Relaxed crystal structures

LiTiIrSi (F-43m), relaxed in r2SCAN:
{"group": "F-43m", "cell": {"a": 5.955}, "sites": [["Ti", "4a", 0, 0, 0], ["Si", "4b", 0.5, 0.5, 0.5], ["Ir", "4c", 0.25, 0.25, 0.25], ["Li", "4d", 0.75, 0.75, 0.75]]}

Li2Ti2CoIrSi2 (I-42d), relaxed in r2SCAN:
{"group": "I-42d", "cell": {"a": 5.838, "c": 11.656}, "sites": [["Co", "4a", 0, 0, 0], ["Ir", "4b", 0, 0, 0.5], ["Li", "8c", 0, 0, 0.2578], ["Ti", "8d", 0.233, 0.25, 0.125], ["Si", "8d", 0.7593, 0.25, 0.125]]}

MgTiRuSi (F-43m), relaxed in r2SCAN:
{"group": "F-43m", "cell": {"a": 6.098}, "sites": [["Ti", "4a", 0, 0, 0], ["Si", "4b", 0.5, 0.5, 0.5], ["Ru", "4c", 0.25, 0.25, 0.25], ["Mg", "4d", 0.75, 0.75, 0.75]]}

TiRuZnSi (F-43m), relaxed in r2SCAN:
{"group": "F-43m", "cell": {"a": 6.006}, "sites": [["Ti", "4a", 0, 0, 0], ["Si", "4b", 0.5, 0.5, 0.5], ["Ru", "4c", 0.25, 0.25, 0.25], ["Zn", "4d", 0.75, 0.75, 0.75]]}

LiTiRhSi (F-43m), relaxed in r2SCAN:
{"group": "F-43m", "cell": {"a": 5.936}, "sites": [["Ti", "4a", 0, 0, 0], ["Si", "4b", 0.5, 0.5, 0.5], ["Rh", "4c", 0.25, 0.25, 0.25], ["Li", "4d", 0.75, 0.75, 0.75]]}

Li3Ti4Ir4CuSi4 (P-43m), relaxed in r2SCAN:
{"group": "P-43m", "cell": {"a": 5.963}, "sites": [["Cu", "1a", 0, 0, 0], ["Li", "3c", 0, 0.5, 0.5], ["Ir", "1b", 0.5, 0.5, 0.5], ["Ir", "3d", 0.5, 0, 0], ["Ti", "4e", 0.2513, 0.2513, 0.2513], ["Si", "4e", 0.7516, 0.7516, 0.7516]]}

Li2HfTiIr2GeSi (P-4m2), relaxed in r2SCAN:
{"group": "P-4m2", "cell": {"a": 4.295, "c": 6.124}, "sites": [["Ti", "1a", 0, 0, 0], ["Si", "1b", 0.5, 0.5, 0], ["Hf", "1c", 0.5, 0.5, 0.5], ["Ge", "1d", 0, 0, 0.5], ["Ir", "2g", 0, 0.5, 0.235], ["Li", "2g", 0, 0.5, 0.7685]]}

TiPtSi (F-43m), relaxed in r2SCANh:
{"group": "F-43m", "cell": {"a": 5.853}, "sites": [["Ti", "4a", 0, 0, 0], ["Si", "4b", 0.5, 0.5, 0.5], ["Pt", "4c", 0.25, 0.25, 0.25]]}

Cs4TiSiAs4 (I222), relaxed in r2SCAN:
{"group": "I222", "cell": {"a": 7.86, "b": 14.632, "c": 6.348}, "sites": [["Si", "2a", 0, 0, 0], ["Ti", "2c", 0, 0, 0.5], ["As", "8k", 0.1639, 0.0915, 0.2391], ["Cs", "8k", 0.1578, 0.3503, 0.2472]]}

TiRuSi4 (F222), relaxed in r2SCAN:
{"group": "F222", "cell": {"a": 7.974, "b": 4.549, "c": 8.656}, "sites": [["Ti", "4a", 0, 0, 0], ["Ru", "4c", 0.25, 0.25, 0.25], ["Si", "8e", 0.3352, 0, 0], ["Si", "8j", 0.5836, 0.25, 0.25]]}

Li2HfTiRhIrGeSi (R3m), relaxed in r2SCAN:
{"group": "R3m", "cell": {"a": 4.308, "c": 21.065}, "sites": [["Ti", "3a", 0, 0, 0], ["Ir", "3a", 0, 0, 0.124], ["Si", "3a", 0, 0, 0.2511], ["Li", "3a", 0, 0, 0.373], ["Hf", "3a", 0, 0, 0.5011], ["Rh", "3a", 0, 0, 0.6261], ["Ge", "3a", 0, 0, 0.7489], ["Li", "3a", 0, 0, 0.8784]]}

Li2HfTiIr2GeSi (R3m), relaxed in r2SCAN:
{"group": "R3m", "cell": {"a": 4.308, "c": 21.141}, "sites": [["Ti", "3a", 0, 0, 0], ["Ir", "3a", 0, 0, 0.1239], ["Si", "3a", 0, 0, 0.2506], ["Li", "3a", 0, 0, 0.3721], ["Hf", "3a", 0, 0, 0.4999], ["Ir", "3a", 0, 0, 0.6253], ["Ge", "3a", 0, 0, 0.7489], ["Li", "3a", 0, 0, 0.8786]]}

Li2HfTiRhIrGeSi (R3m), relaxed in r2SCANh:
{"group": "R3m", "cell": {"a": 4.285, "c": 21.062}, "sites": [["Ti", "3a", 0, 0, 0], ["Ir", "3a", 0, 0, 0.1192], ["Ge", "3a", 0, 0, 0.2508], ["Li", "3a", 0, 0, 0.3727], ["Hf", "3a", 0, 0, 0.499], ["Rh", "3a", 0, 0, 0.6285], ["Si", "3a", 0, 0, 0.7483], ["Li", "3a", 0, 0, 0.8775]]}

Li2HfTiRh2GeSi (R3m), relaxed in r2SCANh:
{"group": "R3m", "cell": {"a": 4.28, "c": 20.997}, "sites": [["Ti", "3a", 0, 0, 0], ["Rh", "3a", 0, 0, 0.1238], ["Si", "3a", 0, 0, 0.2506], ["Li", "3a", 0, 0, 0.372], ["Hf", "3a", 0, 0, 0.4999], ["Rh", "3a", 0, 0, 0.6253], ["Ge", "3a", 0, 0, 0.7488], ["Li", "3a", 0, 0, 0.8786]]}
